Relaxed point defects in PbTcO3 (Imma)

Each is one defect in a periodic cell, named by the atoms that it adds and removes. Nearby atoms may have rearranged, and its site needn't be the most stable one. Unless it was free, the lattice is the bulk crystal's, which may come from another functional.

One O vacancy (O47Pb16Tc16), relaxed in r2SCAN:
79
Lattice="11.2414 0 0 5.6207 7.916 5.6749 -11.2414 -15.8319 0" pbc="T T T"
Pb -8.425 -13.856 0.027
Pb -2.842 -13.873 0.049
Tc -5.621 -11.889 0.004
Tc 0 -11.904 0.004
Tc 0.003 -7.927 0
Pb 2.828 -5.962 0.037
Tc 0.011 -3.98 0.003
Tc 5.626 -3.978 0.002
Tc 5.608 -0.031 0.002
Pb -2.8 -5.958 0.056
Tc 0.057 -0.015 0.051
O -5.629 -9.915 0.296
O 0.013 -9.919 0.317
O 0.063 -2.004 0.322
O 5.62 -2.006 0.292
O -4.215 -12.159 1.419
O -7.025 -12.134 1.418
O -1.405 -12.134 1.422
O 1.406 -12.135 1.419
O -4.215 -7.673 1.419
O -1.418 -7.685 1.411
O 1.406 -7.683 1.419
O 4.229 -7.685 1.429
O 1.406 -4.271 1.419
O 7.026 -4.256 1.419
O -1.404 -4.233 1.42
O 4.215 -4.233 1.419
O 4.167 0.18 1.379
O 7.026 0.217 1.42
O 9.885 0.18 1.461
O -2.802 -9.915 2.543
O 2.798 -9.919 2.522
O 2.748 -2.004 2.517
O 8.432 -2.006 2.547
Tc -2.812 -7.941 2.845
Tc 2.808 -7.927 2.839
Pb -0.017 -5.962 2.802
Pb 5.611 -5.958 2.784
Tc -2.816 -3.978 2.837
Tc 2.8 -3.98 2.836
Tc 2.754 -0.015 2.788
Tc 8.444 -0.031 2.837
Pb 5.653 1.959 2.79
Pb 11.236 1.976 2.812
Tc 2.811 3.928 2.835
Tc 8.431 3.943 2.835
Pb -5.661 -9.899 2.898
Pb 0.014 -9.917 2.872
Pb -0.016 -2.012 2.888
Pb 5.61 -1.979 2.91
O 2.767 1.952 3.071
O 8.428 1.955 3.126
O -2.8 -5.958 3.153
O 2.843 -5.955 3.165
O 4.201 -8.259 4.231
O -1.392 -8.176 4.242
O 7.015 -0.258 4.241
O 1.369 -0.245 4.22
O 9.849 4.163 4.246
O -4.179 -8.161 4.294
O 1.416 -8.174 4.273
O -1.418 -3.753 4.269
O 1.403 -3.756 4.258
O 4.208 -3.721 4.263
O 7.018 -3.74 4.256
O 4.23 -0.343 4.283
O 9.823 -0.26 4.272
O 4.223 4.195 4.252
O 7.028 4.16 4.255
O 12.654 4.176 4.258
O 5.589 1.961 5.349
O 0.004 -5.961 5.388
O 5.664 -5.964 5.443
O 11.232 1.958 5.361
Pb 2.851 -1.983 5.616
Pb 8.417 -2.001 5.642
Pb 8.448 5.904 5.626
Pb 14.063 5.937 5.604
Tc 0.002 -0.025 5.669
